Relaxed structures: CuTiGe

In CuTiGe, every Ti atom was replaced by Zr, Nb or Ta. Each began in the structure of CuTiGe, and the atoms and the lattice relaxed within its symmetry.

CuTiGe (I4/mmm), relaxed in TM (VASP):
{"group": "I4/mmm", "cell": {"a": 3.613, "c": 13.092}, "sites": [["Cu", "4c", 0, 0.5, 0], ["Ge", "4e", 0, 0, 0.3682], ["Ti", "4e", 0, 0, 0.1707]]}

CuTiGe (I4/mmm), relaxed in r2SCAN+SOC (our DFT code):
{"group": "I4/mmm", "cell": {"a": 3.633, "c": 13.136}, "sites": [["Cu", "4c", 0, 0.5, 0], ["Ge", "4e", 0, 0, 0.367], ["Ti", "4e", 0, 0, 0.1696]]}

CuZrGe (I4/mmm), relaxed in r2SCAN+SOC (our DFT code):
{"group": "I4/mmm", "cell": {"a": 3.802, "c": 13.552}, "sites": [["Cu", "4c", 0, 0.5, 0], ["Ge", "4e", 0, 0, 0.3744], ["Zr", "4e", 0, 0, 0.1683]]}

CuNbGe (I4/mmm), relaxed in PBEsol (our DFT code):
{"group": "I4/mmm", "cell": {"a": 3.622, "c": 13.265}, "sites": [["Cu", "4c", 0, 0.5, 0], ["Ge", "4e", 0, 0, 0.3735], ["Nb", "4e", 0, 0, 0.1762]]}

CuNbGe (I4/mmm), relaxed in r2SCAN+SOC (our DFT code):
{"group": "I4/mmm", "cell": {"a": 3.642, "c": 13.345}, "sites": [["Cu", "4c", 0, 0.5, 0], ["Ge", "4e", 0, 0, 0.3739], ["Nb", "4e", 0, 0, 0.1764]]}

CuNbGe (I4/mmm), relaxed in HSE06 (our DFT code):
{"group": "I4/mmm", "cell": {"a": 3.629, "c": 13.439}, "sites": [["Cu", "4c", 0, 0.5, 0], ["Ge", "4e", 0, 0, 0.3733], ["Nb", "4e", 0, 0, 0.1782]]}

CuTaGe (I4/mmm), relaxed in PBEsol (our DFT code):
{"group": "I4/mmm", "cell": {"a": 3.6, "c": 13.335}, "sites": [["Cu", "4c", 0, 0.5, 0], ["Ge", "4e", 0, 0, 0.3749], ["Ta", "4e", 0, 0, 0.1796]]}

CuTaGe (I4/mmm), relaxed in r2SCAN+SOC (our DFT code):
{"group": "I4/mmm", "cell": {"a": 3.607, "c": 13.458}, "sites": [["Cu", "4c", 0, 0.5, 0], ["Ge", "4e", 0, 0, 0.3756], ["Ta", "4e", 0, 0, 0.1809]]}

CuTaGe (I4/mmm), relaxed in HSE06 (our DFT code):
{"group": "I4/mmm", "cell": {"a": 3.607, "c": 13.545}, "sites": [["Cu", "4c", 0, 0.5, 0], ["Ge", "4e", 0, 0, 0.375], ["Ta", "4e", 0, 0, 0.182]]}

CuZrGe (I4/mmm), held on the lattice of CuTiGe, relaxed in r2SCAN (our DFT code):
{"group": "I4/mmm", "cell": {"a": 3.633, "c": 13.137}, "sites": [["Cu", "4c", 0, 0.5, 0], ["Ge", "4e", 0, 0, 0.3757], ["Zr", "4e", 0, 0, 0.1707]]}

CuZrGe (I4/mmm), held on the lattice of CuTiGe, relaxed in PBEsol (our DFT code):
{"group": "I4/mmm", "cell": {"a": 3.612, "c": 13.043}, "sites": [["Cu", "4c", 0, 0.5, 0], ["Ge", "4e", 0, 0, 0.3754], ["Zr", "4e", 0, 0, 0.171]]}

CuZrGe (I4/mmm), held on the lattice of CuTiGe, relaxed in r2SCAN+SOC (our DFT code):
{"group": "I4/mmm", "cell": {"a": 3.633, "c": 13.137}, "sites": [["Cu", "4c", 0, 0.5, 0], ["Ge", "4e", 0, 0, 0.3756], ["Zr", "4e", 0, 0, 0.1707]]}

CuZrGe (I4/mmm), held on the lattice of CuTiGe, relaxed in HSE06 (our DFT code):
{"group": "I4/mmm", "cell": {"a": 3.625, "c": 13.246}, "sites": [["Cu", "4c", 0, 0.5, 0], ["Ge", "4e", 0, 0, 0.3747], ["Zr", "4e", 0, 0, 0.1716]]}
